Relaxed structures: I4/mcm Zr2Si(001) on P21/c ZrO2(11-1)

2 cells of Zr2Si(001) on 2 of ZrO2(11-1), with [100] along [101]; the film is strained by +2.6% and −1.1% in the plane and −0.3% along its normal. The learned potential PET-MAD placed the film on the substrate, for up to three pairs of terminations. DFT then relaxed up to 6 Å on each side of the interface, with the rest of the substrate held and the rest of the film rigid, and the same atoms of each slab alone.

The interface (96 O, 20 Si and 88 Zr atoms), relaxed in r2SCAN+rVV10:
204
Lattice="6.7735 0 0 -0.2732 13.1328 0 0 0 44.8" pbc="T T F"
O 4.405 2.139 6.708
O 0.881 8.705 6.708
O 1.409 1.271 7.156
O 6.147 4.508 7.243
O 4.66 7.837 7.156
O 2.624 11.074 7.243
O 6.006 0.114 7.636
Zr 6.158 2.23 7.599
O 2.483 6.681 7.636
Zr 2.635 8.797 7.599
O 3.123 4.295 7.856
Zr 4.511 5.889 7.875
O 6.373 10.862 7.856
Zr 0.987 12.456 7.875
Zr 3.013 2.236 8.139
Zr 6.263 8.803 8.139
Zr 1.161 5.181 8.154
Zr 4.411 11.747 8.154
O 3.235 0.074 8.67
O 6.485 6.64 8.67
O 1.008 3.197 8.853
O 4.258 9.763 8.853
O 4.978 2.363 9.205
O 1.455 8.929 9.205
O 4.263 6.176 9.844
O 0.74 12.743 9.844
O 1.466 5.456 10.236
O 4.716 12.023 10.236
O 2.77 2.034 10.43
O 6.02 8.6 10.43
Zr 6.24 6.392 10.775
Zr 2.717 12.959 10.775
O 6.053 4.342 10.923
O 2.53 10.908 10.923
Zr 1.247 3.399 11.011
Zr 4.497 9.965 11.011
Zr 4.729 2.778 11.197
Zr 1.206 9.344 11.197
O 6.696 1.851 11.327
O 3.173 8.418 11.327
Zr 2.964 6.395 11.468
Zr 6.215 12.961 11.468
O 3.222 4.189 11.791
O 6.472 10.755 11.791
O 4.497 0.752 11.974
O 0.974 7.318 11.974
O 4.926 6.53 12.351
O 1.403 13.096 12.351
O 1.028 3.821 13.036
O 4.278 10.387 13.036
O 4.98 3.032 13.413
O 1.457 9.599 13.413
O 2.736 6.17 13.603
O 5.986 12.737 13.603
Zr 2.99 3.955 13.934
Zr 6.24 10.522 13.934
O 2.789 1.919 14.09
O 6.039 8.486 14.09
Zr 4.752 1.017 14.198
Zr 1.229 7.583 14.198
Zr 1.475 0.35 14.356
Zr 4.726 6.917 14.356
O -0.085 6.014 14.464
O 3.165 12.581 14.464
Zr 6.487 3.979 14.619
Zr 2.964 10.545 14.619
O -0.032 1.763 14.95
O 3.218 8.33 14.95
O 4.497 4.901 15.14
O 0.974 11.468 15.14
O 1.676 4.113 15.518
O 4.926 10.679 15.518
O 4.551 1.404 16.202
O 1.028 7.971 16.202
O 1.73 0.616 16.58
O 4.98 7.182 16.58
O 6.259 3.754 16.77
O 2.736 10.32 16.77
Zr 6.514 1.538 17.101
Zr 2.99 8.105 17.101
O 2.789 6.069 17.257
O 6.039 12.636 17.257
Zr 4.752 5.167 17.364
Zr 1.229 11.733 17.364
Zr 1.475 4.5 17.523
Zr 4.726 11.067 17.523
O 3.438 3.598 17.63
O -0.085 10.164 17.63
Zr 3.237 1.562 17.786
Zr 6.487 8.128 17.786
O -0.032 5.913 18.117
O 3.218 12.479 18.117
O 1.247 2.485 18.307
O 4.497 9.051 18.307
O 5.2 1.696 18.685
O 1.676 8.263 18.685
O 4.551 5.554 19.369
O 1.028 12.12 19.369
O 4.968 11.336 19.744
O 1.731 4.779 19.75
O 2.998 1.335 19.935
O 6.258 7.886 19.933
Zr 6.521 5.676 20.271
Zr 2.984 12.261 20.28
O 6.316 3.642 20.406
Zr 1.483 2.75 20.539
Zr 4.754 9.314 20.481
O 2.782 10.219 20.471
Zr 4.991 2.066 20.685
Zr 1.459 8.635 20.691
O 0.186 1.179 20.811
O 3.427 7.727 20.786
Zr 3.241 5.707 20.948
Zr 6.482 12.275 20.969
O -0.043 10.064 21.247
O 3.472 3.491 21.256
O 4.757 0.066 21.478
O 1.221 6.609 21.523
O 5.259 5.807 21.893
O 1.724 12.466 21.922
O 4.583 9.584 22.482
O 1.298 3.138 22.576
O 5.209 2.385 22.862
O 1.597 8.857 22.855
O 2.99 5.459 23.099
O 6.248 12.016 23.056
Zr 3.261 3.293 23.397
Zr 6.415 9.808 23.429
Zr 5.121 0.359 23.775
Zr 1.58 6.905 23.756
Zr 4.933 6.289 23.883
Zr 3.126 9.884 23.946
Zr 1.462 12.793 23.945
O 3.163 1.243 24.046
O 6.368 7.761 24.041
Zr 6.655 3.242 24.158
O 3.495 11.926 24.234
O 3.491 7.725 24.294
O 0.338 1.149 24.383
O 0.3 5.366 24.509
O 1.226 10.772 24.488
O 4.721 4.276 24.663
O 5.075 9.971 25.018
O 2.087 3.275 25.109
Zr 3.444 1.863 26.338
Zr 4.417 11.568 26.358
Zr 6.671 0.709 26.515
Zr -0.033 7.153 26.481
Zr 3.444 8.288 26.453
Zr 1.121 10.365 26.557
Zr 4.618 5.1 26.73
Zr 1.241 4.057 26.769
Si 2.078 12.762 27.564
Si 5.713 2.863 27.823
Si 2.277 6.252 27.876
Si 5.613 9.397 27.908
Zr 4.638 0.62 29.065
Zr 1.263 1.822 29.084
Zr 3.374 3.897 29.129
Zr 3.248 10.498 29.062
Zr -0.189 11.737 29.062
Zr -0.044 5.161 29.171
Zr 4.56 7.187 29.165
Zr 1.145 8.429 29.161
Si 5.581 9.463 30.439
Si 5.697 2.855 30.45
Si 2.263 6.172 30.477
Si 2.114 12.725 30.454
Zr 0.063 0.638 31.762
Zr 3.409 1.858 31.756
Zr 1.225 3.909 31.76
Zr 4.577 5.127 31.759
Zr -0.074 7.204 31.762
Zr 3.273 8.424 31.756
Zr 1.088 10.475 31.76
Zr 4.441 11.693 31.759
Si 5.705 2.882 33.075
Si 2.252 6.166 33.078
Si 5.568 9.448 33.075
Si 2.115 12.732 33.078
Zr 4.684 0.614 34.405
Zr 1.26 1.855 34.408
Zr 3.379 3.909 34.411
Zr -0.048 5.153 34.406
Zr 4.547 7.18 34.405
Zr 1.124 8.422 34.408
Zr 3.243 10.475 34.411
Zr -0.185 11.72 34.406
Si 5.706 2.882 35.679
Si 2.249 6.168 35.678
Si 5.569 9.449 35.679
Si 2.113 12.734 35.678
Zr 0.124 0.686 37.03
Zr 3.469 1.813 37.024
Zr 1.164 3.954 37.023
Zr 4.516 5.081 37.024
Zr -0.012 7.252 37.03
Zr 3.332 8.38 37.024
Zr 1.027 10.521 37.023
Zr 4.379 11.648 37.024
Si 5.704 2.885 38.115
Si 2.251 6.167 38.116
Si 5.567 9.452 38.115
Si 2.114 12.734 38.116

The strained slab of I4/mcm Zr2Si(001) alone (20 Si and 40 Zr atoms), relaxed in r2SCAN+rVV10:
60
Lattice="6.7735 0 0 -0.2732 13.1328 0 0 0 25.6" pbc="T T F"
Zr 0.103 0.604 7.035
Zr 3.452 1.817 7.021
Zr 1.258 3.875 7.021
Zr 4.609 5.087 7.035
Zr -0.033 7.171 7.035
Zr 3.316 8.383 7.021
Zr 1.121 10.441 7.021
Zr 4.472 11.653 7.035
Si 5.742 2.845 8.204
Si 2.287 6.129 8.206
Si 5.606 9.412 8.204
Si 2.151 12.695 8.206
Zr 4.707 0.593 9.531
Zr 1.284 1.804 9.534
Zr 3.428 3.887 9.534
Zr 0.004 5.098 9.532
Zr 4.57 7.159 9.531
Zr 1.147 8.371 9.534
Zr 3.291 10.453 9.534
Zr -0.132 11.665 9.532
Si 5.743 2.845 10.886
Si 2.287 6.128 10.884
Si 5.606 9.411 10.886
Si 2.151 12.695 10.884
Zr 0.1 0.601 12.205
Zr 3.446 1.821 12.199
Zr 1.262 3.872 12.203
Zr 4.614 5.089 12.202
Zr -0.037 7.167 12.205
Zr 3.309 8.387 12.199
Zr 1.125 10.438 12.203
Zr 4.478 11.656 12.202
Si 5.741 2.845 13.518
Si 2.289 6.129 13.521
Si 5.605 9.411 13.518
Si 2.152 12.695 13.521
Zr 4.72 0.577 14.848
Zr -0.011 5.116 14.849
Zr 4.584 7.143 14.848
Zr -0.148 11.683 14.849
Zr 1.297 1.818 14.851
Zr 3.416 3.872 14.854
Zr 1.161 8.385 14.851
Zr 3.28 10.438 14.854
Si 5.743 2.845 16.122
Si 2.286 6.131 16.121
Si 5.606 9.412 16.122
Si 2.15 12.697 16.121
Zr 0.161 0.649 17.473
Zr 3.506 1.776 17.467
Zr 1.201 3.917 17.466
Zr 4.553 5.044 17.468
Zr 0.025 7.215 17.473
Zr 3.369 8.343 17.467
Zr 1.064 10.484 17.466
Zr 4.416 11.611 17.468
Si 5.74 2.848 18.558
Si 2.288 6.13 18.559
Si 5.604 9.415 18.558
Si 2.151 12.697 18.559

The interface (96 O, 20 Si and 88 Zr atoms), relaxed in r2SCAN+rVV10:
204
Lattice="6.7735 0 0 -0.2732 13.1328 0 0 0 44.8" pbc="T T F"
O 4.405 2.139 6.578
O 0.881 8.705 6.578
O 1.409 1.271 7.026
O 4.66 7.837 7.026
O 6.147 4.508 7.114
O 2.624 11.074 7.114
O 6.006 0.114 7.506
Zr 6.158 2.23 7.47
O 2.483 6.681 7.506
Zr 2.635 8.797 7.47
O 3.123 4.295 7.727
Zr 4.511 5.889 7.745
O 6.373 10.862 7.727
Zr 0.987 12.456 7.745
Zr 3.013 2.236 8.009
Zr 1.161 5.181 8.024
Zr 6.263 8.803 8.009
Zr 4.411 11.747 8.024
O 3.235 0.074 8.54
O 6.485 6.64 8.54
O 1.008 3.197 8.724
O 4.258 9.763 8.724
O 4.978 2.363 9.075
O 1.455 8.929 9.075
O 4.263 6.176 9.714
O 0.74 12.743 9.714
O 1.466 5.456 10.106
O 4.716 12.023 10.106
O 2.77 2.034 10.3
O 6.02 8.6 10.3
Zr 6.24 6.392 10.645
Zr 2.717 12.959 10.645
O 6.053 4.342 10.794
O 2.53 10.908 10.794
Zr 1.247 3.399 10.881
Zr 4.497 9.965 10.881
Zr 4.729 2.778 11.068
Zr 1.206 9.344 11.068
O 6.696 1.851 11.197
O 3.173 8.418 11.197
Zr 2.964 6.395 11.339
Zr 6.215 12.961 11.339
O 3.222 4.189 11.661
O 6.472 10.755 11.661
O 4.497 0.752 11.844
O 0.974 7.318 11.844
O 4.926 6.53 12.222
O 1.403 13.096 12.222
O 1.028 3.821 12.906
O 4.278 10.387 12.906
O 4.98 3.032 13.283
O 1.457 9.599 13.283
O 2.736 6.17 13.474
O 5.986 12.737 13.474
Zr 2.99 3.955 13.805
Zr 6.24 10.522 13.805
O 2.789 1.919 13.96
O 6.039 8.486 13.96
Zr 4.752 1.017 14.068
Zr 1.229 7.583 14.068
Zr 1.475 0.35 14.226
Zr 4.726 6.917 14.226
O -0.085 6.014 14.334
O 3.165 12.581 14.334
Zr 6.487 3.979 14.489
Zr 2.964 10.545 14.489
O -0.032 1.763 14.821
O 3.218 8.33 14.821
O 4.497 4.901 15.011
O 0.974 11.468 15.011
O 1.676 4.113 15.388
O 4.926 10.679 15.388
O 4.551 1.404 16.073
O 1.028 7.971 16.073
O 1.73 0.616 16.45
O 4.98 7.182 16.45
O 6.259 3.754 16.64
O 2.736 10.32 16.64
Zr 6.514 1.538 16.972
Zr 2.99 8.105 16.972
O 2.789 6.069 17.127
O 6.039 12.636 17.127
Zr 4.752 5.167 17.235
Zr 1.229 11.733 17.235
Zr 1.475 4.5 17.393
Zr 4.726 11.067 17.393
O 3.438 3.598 17.501
O -0.085 10.164 17.501
Zr 3.237 1.562 17.656
Zr 6.487 8.128 17.656
O -0.032 5.913 17.988
O 3.218 12.479 17.988
O 1.247 2.485 18.178
O 4.497 9.051 18.178
O 5.2 1.696 18.555
O 1.676 8.263 18.555
O 4.551 5.554 19.239
O 1.028 12.12 19.239
O 1.714 4.767 19.603
O 4.975 11.363 19.629
O 3.001 1.347 19.815
O 6.246 7.908 19.797
Zr 6.513 5.697 20.126
Zr 2.995 12.259 20.123
O 2.784 10.22 20.23
O 6.315 3.656 20.287
Zr 1.495 2.765 20.435
Zr 4.736 9.322 20.417
Zr 4.973 2.137 20.56
Zr 1.46 8.674 20.552
O 0.172 1.193 20.71
O 3.447 7.77 20.728
Zr 3.219 5.707 20.791
Zr 6.488 12.29 20.815
O 3.466 3.539 21.141
O -0.059 10.067 21.129
O 1.251 6.657 21.302
O 4.739 0.104 21.37
O 5.154 5.774 21.664
O 1.741 12.373 21.756
O 1.357 3.178 22.438
O 4.454 9.861 22.423
O 5.099 2.462 22.788
O 1.72 8.972 22.778
O 6.231 11.999 22.903
O 3 5.589 22.983
O 6.199 7.845 23.105
Zr 6.5 9.875 23.288
Zr 3.202 3.355 23.405
Zr 5.04 0.401 23.483
Zr 1.452 6.952 23.495
O 0.13 5.319 23.56
Zr 4.976 6.279 23.614
Zr 1.451 12.829 23.73
O 0.248 1.174 23.789
O 3.046 1.296 23.819
Zr 6.685 3.34 24.023
Zr 3.237 9.916 24.053
O 3.517 12.046 24.302
O 1.272 10.841 24.515
O 3.192 7.763 24.609
O 4.662 4.376 24.685
O 5.202 9.992 24.885
O 1.884 3.48 25.051
Si 6.678 0.674 25.634
Si -0.102 7.082 25.784
Zr 4.162 12.521 26.546
Zr 2.198 1.735 26.564
Zr 0.859 11.423 26.618
Zr 1.061 4.716 26.735
Zr 4.516 5.788 26.715
Zr 2.254 7.952 26.691
Zr 5.449 9.248 26.794
Zr 5.526 2.782 26.858
Si 3.107 10.304 27.875
Si 6.725 0.482 28.043
Si 3.281 3.755 28.121
Si -0.095 7.012 28.122
Zr 4.41 1.479 29.305
Zr 0.998 2.723 29.334
Zr 4.28 8.064 29.323
Zr 0.884 9.324 29.302
Zr 5.417 11.34 29.255
Zr 2.031 12.568 29.259
Zr 5.612 4.769 29.372
Zr 2.194 6.005 29.363
Si 3.153 10.334 30.64
Si 6.744 0.448 30.653
Si 3.298 3.737 30.664
Si -0.144 7.049 30.689
Zr 2.272 1.495 31.96
Zr 5.624 2.712 31.959
Zr 0.973 4.79 31.963
Zr 4.319 6.01 31.956
Zr 2.135 8.061 31.96
Zr 5.487 9.279 31.959
Zr 0.836 11.356 31.963
Zr 4.183 12.576 31.956
Si 6.752 0.469 33.248
Si 6.615 7.035 33.248
Si 3.299 3.751 33.297
Si 3.162 10.318 33.297
Zr 4.429 1.505 34.614
Zr 1.008 2.734 34.609
Zr 5.584 4.772 34.608
Zr 2.166 5.998 34.611
Zr 4.292 8.071 34.614
Zr 0.872 9.3 34.609
Zr 5.448 11.339 34.608
Zr 2.03 12.564 34.611
Si 6.752 0.47 35.864
Si 3.297 3.753 35.929
Si 6.615 7.036 35.864
Si 3.161 10.319 35.929
Zr 2.228 1.502 37.144
Zr 5.607 2.674 37.142
Zr 0.984 4.834 37.144
Zr 4.364 6.002 37.15
Zr 2.091 8.068 37.144
Zr 5.47 9.24 37.142
Zr 0.847 11.4 37.144
Zr 4.228 12.568 37.15
Si 6.749 0.471 38.309
Si 6.612 7.038 38.309

The strained slab of I4/mcm Zr2Si(001) alone (20 Si and 40 Zr atoms), relaxed in r2SCAN+rVV10:
60
Lattice="6.7735 0 0 -0.2732 13.1328 0 0 0 25.92" pbc="T T F"
Si 6.561 0.657 6.585
Si 6.424 7.223 6.585
Zr 2.049 1.697 7.756
Zr 5.411 2.871 7.764
Zr 0.803 5.011 7.763
Zr 4.163 6.183 7.756
Zr 1.912 8.264 7.756
Zr 5.274 9.437 7.764
Zr 0.666 11.577 7.763
Zr 4.027 12.749 7.756
Si 6.561 0.657 9.017
Si 3.106 3.94 8.966
Si 6.425 7.223 9.017
Si 2.969 10.506 8.966
Zr 4.243 1.693 10.3
Zr 0.816 2.917 10.294
Zr 5.397 4.963 10.294
Zr 1.969 6.187 10.301
Zr 4.106 8.259 10.301
Zr 0.679 9.483 10.294
Zr 5.26 11.53 10.294
Zr 1.833 12.754 10.301
Si 3.106 3.94 11.643
Si 2.97 10.506 11.643
Si 6.562 0.656 11.66
Si 6.425 7.223 11.66
Zr 2.081 1.683 12.963
Zr 5.433 2.901 12.962
Zr 0.782 4.979 12.966
Zr 4.129 6.199 12.959
Zr 1.944 8.25 12.963
Zr 5.297 9.467 12.962
Zr 0.646 11.545 12.966
Zr 3.992 12.765 12.959
Si 6.561 0.657 14.251
Si 3.108 3.94 14.3
Si 6.425 7.224 14.251
Si 2.972 10.506 14.3
Zr 4.238 1.693 15.616
Zr 0.818 2.923 15.612
Zr 5.394 4.961 15.611
Zr 1.976 6.186 15.614
Zr 4.102 8.26 15.616
Zr 0.681 9.489 15.612
Zr 5.257 11.527 15.611
Zr 1.839 12.753 15.614
Si 6.561 0.659 16.867
Si 3.107 3.942 16.932
Si 6.425 7.225 16.867
Si 2.97 10.508 16.932
Zr 2.038 1.69 18.147
Zr 5.416 2.862 18.145
Zr 0.793 5.022 18.147
Zr 1.901 8.257 18.147
Zr 5.28 9.429 18.145
Zr 0.656 11.589 18.147
Zr 4.174 6.191 18.153
Zr 4.037 12.757 18.153
Si 6.558 0.66 19.312
Si 6.421 7.226 19.312

The interface (96 O, 20 Si and 88 Zr atoms), relaxed in r2SCAN+rVV10:
204
Lattice="6.7735 0 0 -0.2732 13.1328 0 0 0 44.8" pbc="T T F"
O 4.405 2.139 6.977
O 0.881 8.705 6.977
O 1.409 1.271 7.425
O 4.66 7.837 7.425
O 6.147 4.508 7.513
O 2.624 11.074 7.513
O 6.006 0.114 7.905
Zr 6.158 2.23 7.868
O 2.483 6.681 7.905
Zr 2.635 8.797 7.868
O 3.123 4.295 8.126
Zr 4.511 5.889 8.144
O 6.373 10.862 8.126
Zr 0.987 12.456 8.144
Zr 3.013 2.236 8.408
Zr 1.161 5.181 8.423
Zr 6.263 8.803 8.408
Zr 4.411 11.747 8.423
O 3.235 0.074 8.939
O 6.485 6.64 8.939
O 1.008 3.197 9.122
O 4.258 9.763 9.122
O 4.978 2.363 9.474
O 1.455 8.929 9.474
O 4.263 6.176 10.113
O 0.74 12.743 10.113
O 1.466 5.456 10.505
O 4.716 12.023 10.505
O 2.77 2.034 10.699
O 6.02 8.6 10.699
Zr 6.24 6.392 11.044
Zr 2.717 12.959 11.044
O 6.053 4.342 11.192
O 2.53 10.908 11.192
Zr 1.247 3.399 11.28
Zr 4.497 9.965 11.28
Zr 4.729 2.778 11.466
Zr 1.206 9.344 11.466
O 6.696 1.851 11.596
O 3.173 8.418 11.596
Zr 2.964 6.395 11.738
Zr 6.215 12.961 11.738
O 3.222 4.189 12.06
O 6.472 10.755 12.06
O 4.497 0.752 12.243
O 0.974 7.318 12.243
O 4.926 6.53 12.62
O 1.403 13.096 12.62
O 1.028 3.821 13.305
O 4.278 10.387 13.305
O 4.98 3.032 13.682
O 1.457 9.599 13.682
O 2.736 6.17 13.872
O 5.986 12.737 13.872
Zr 2.99 3.955 14.204
Zr 6.24 10.522 14.204
O 2.789 1.919 14.359
O 6.039 8.486 14.359
Zr 4.752 1.017 14.467
Zr 1.229 7.583 14.467
Zr 1.475 0.35 14.625
Zr 4.726 6.917 14.625
O -0.085 6.014 14.733
O 3.165 12.581 14.733
Zr 6.487 3.979 14.888
Zr 2.964 10.545 14.888
O -0.032 1.763 15.22
O 3.218 8.33 15.22
O 4.497 4.901 15.41
O 0.974 11.468 15.41
O 1.676 4.113 15.787
O 4.926 10.679 15.787
O 4.551 1.404 16.471
O 1.028 7.971 16.471
O 1.73 0.616 16.849
O 4.98 7.182 16.849
O 6.259 3.754 17.039
O 2.736 10.32 17.039
Zr 6.514 1.538 17.37
Zr 2.99 8.105 17.37
O 2.789 6.069 17.526
O 6.039 12.636 17.526
Zr 4.752 5.167 17.634
Zr 1.229 11.733 17.634
Zr 1.475 4.5 17.792
Zr 4.726 11.067 17.792
O 3.438 3.598 17.899
O -0.085 10.164 17.899
Zr 3.237 1.562 18.055
Zr 6.487 8.128 18.055
O -0.032 5.913 18.386
O 3.218 12.479 18.386
O 1.247 2.485 18.576
O 4.497 9.051 18.576
O 5.2 1.696 18.954
O 1.676 8.263 18.954
O 4.551 5.554 19.638
O 1.028 12.12 19.638
O 1.737 4.796 20.032
O 4.969 11.335 19.993
O 3 1.347 20.205
O 6.265 7.882 20.211
Zr 6.532 5.682 20.547
Zr 2.973 12.244 20.531
O 6.303 3.651 20.637
O 2.774 10.195 20.597
Zr 1.496 2.762 20.823
Zr 4.731 9.315 20.757
Zr 4.976 2.093 20.954
Zr 1.481 8.649 20.956
O 0.196 1.184 21.112
O 3.452 7.741 21.095
Zr 3.263 5.696 21.249
Zr 6.464 12.28 21.188
O -0.068 10.044 21.515
O 3.498 3.524 21.563
O 4.748 0.059 21.713
O 1.272 6.632 21.821
O 1.675 12.27 22.122
O 5.266 5.833 22.18
O 4.479 9.886 22.727
O 1.255 3.268 22.776
O 5.253 2.343 23.129
O 1.728 8.956 23.143
O 6.197 12.172 23.295
O 3.063 5.52 23.434
O 2.999 1.234 23.455
Zr 6.425 9.827 23.621
Zr 3.277 3.268 23.742
Zr 4.955 0.361 23.922
Zr 1.646 7.005 23.974
O 6.408 7.8 24.006
Zr 1.354 12.984 24.037
Zr 5.053 6.232 24.179
Zr -0.052 3.193 24.402
O 0.389 5.337 24.381
Zr 3.182 10.057 24.355
O 3.668 7.861 24.452
O 1.155 10.897 24.616
O 3.297 12.15 24.65
O 0.099 1.062 24.845
O 4.872 4.278 24.867
O 5.133 10.289 25.12
O 1.877 3.044 25.175
Si 0.661 5.319 26.216
Si 4.271 1.708 26.306
Si 3.858 8.035 26.271
Si 0.814 11.368 26.323
Zr 6.647 0.624 27.088
Zr 1.949 2.938 27.218
Zr 5.216 4.064 27.213
Zr 5.234 10.347 27.191
Zr 3.021 12.555 27.235
Zr 6.284 7.316 27.529
Zr 2.907 6.036 27.616
Zr 1.795 9.277 27.6
Si 4.248 1.735 28.67
Si 0.663 4.999 28.794
Si 4.061 8.293 28.844
Si 0.63 11.587 28.781
Zr 1.937 0.711 29.969
Zr 6.494 2.727 30.011
Zr 3.065 3.958 30.017
Zr 5.083 12.628 29.999
Zr 5.167 6.03 30.068
Zr 1.734 7.272 30.085
Zr 6.37 9.317 30.061
Zr 2.958 10.571 30.055
Si 4.199 1.729 31.343
Si 0.746 5.013 31.346
Si 4.062 8.296 31.343
Si 0.609 11.579 31.346
Zr 6.526 0.691 32.661
Zr 1.876 2.768 32.665
Zr 5.222 3.988 32.658
Zr 3.038 6.039 32.662
Zr 6.39 7.257 32.661
Zr 1.739 9.335 32.665
Zr 5.085 10.555 32.658
Zr 2.901 12.606 32.662
Si 4.201 1.73 33.995
Si 0.745 5.013 33.991
Si 4.065 8.296 33.995
Si 0.608 11.58 33.991
Zr 1.92 0.697 35.337
Zr 6.479 2.765 35.335
Zr 3.053 3.967 35.338
Zr 5.212 6.06 35.34
Zr 1.783 7.264 35.337
Zr 6.343 9.332 35.335
Zr 2.917 10.533 35.338
Zr 5.075 12.627 35.34
Si 4.199 1.732 36.611
Si 0.744 5.013 36.62
Si 4.063 8.298 36.611
Si 0.608 11.58 36.62
Zr 6.53 0.706 37.817
Zr 1.871 2.758 37.819
Zr 5.216 3.992 37.823
Zr 3.038 6.04 37.824
Zr 6.393 7.273 37.817
Zr 1.735 9.325 37.819
Zr 5.08 10.558 37.823
Zr 2.901 12.606 37.824

The strained slab of I4/mcm Zr2Si(001) alone (20 Si and 40 Zr atoms), relaxed in r2SCAN+rVV10:
60
Lattice="6.7735 0 0 -0.2732 13.1328 0 0 0 25.6" pbc="T T F"
Si 4.207 1.713 7.029
Si 0.752 4.995 7.029
Si 4.071 8.279 7.029
Si 0.616 11.562 7.029
Zr 6.477 0.635 8.133
Zr 1.937 2.79 8.135
Zr 5.29 3.928 8.139
Zr 2.988 6.063 8.139
Zr 6.34 7.201 8.133
Zr 1.801 9.357 8.134
Zr 5.154 10.495 8.139
Zr 2.852 12.629 8.139
Si 4.208 1.712 9.458
Si 0.753 4.996 9.458
Si 4.071 8.279 9.458
Si 0.616 11.562 9.458
Zr 1.909 0.699 10.745
Zr 6.505 2.726 10.746
Zr 3.078 3.967 10.748
Zr 5.2 6.024 10.748
Zr 1.773 7.266 10.745
Zr 6.369 9.292 10.746
Zr 2.942 10.533 10.747
Zr 5.064 12.591 10.748
Si 4.207 1.712 12.076
Si 0.754 4.995 12.08
Si 4.07 8.278 12.076
Si 0.617 11.562 12.08
Zr 6.535 0.673 13.395
Zr 1.884 2.751 13.398
Zr 5.23 3.971 13.392
Zr 3.046 6.022 13.396
Zr 6.398 7.239 13.395
Zr 1.747 9.317 13.398
Zr 5.093 10.537 13.392
Zr 2.909 12.588 13.396
Si 4.21 1.712 14.728
Si 0.753 4.996 14.724
Si 4.073 8.279 14.728
Si 0.616 11.562 14.724
Zr 1.928 0.68 16.071
Zr 6.487 2.748 16.068
Zr 3.061 3.949 16.072
Zr 5.22 6.043 16.073
Zr 1.791 7.246 16.071
Zr 6.351 9.314 16.068
Zr 2.925 10.516 16.072
Zr 5.083 12.609 16.073
Si 4.207 1.714 17.344
Si 4.071 8.28 17.344
Si 0.753 4.996 17.354
Si 0.616 11.562 17.354
Zr 6.538 0.689 18.551
Zr 1.879 2.741 18.552
Zr 5.224 3.974 18.557
Zr 3.046 6.022 18.557
Zr 6.401 7.255 18.551
Zr 1.743 9.307 18.552
Zr 5.088 10.541 18.557
Zr 2.909 12.589 18.557
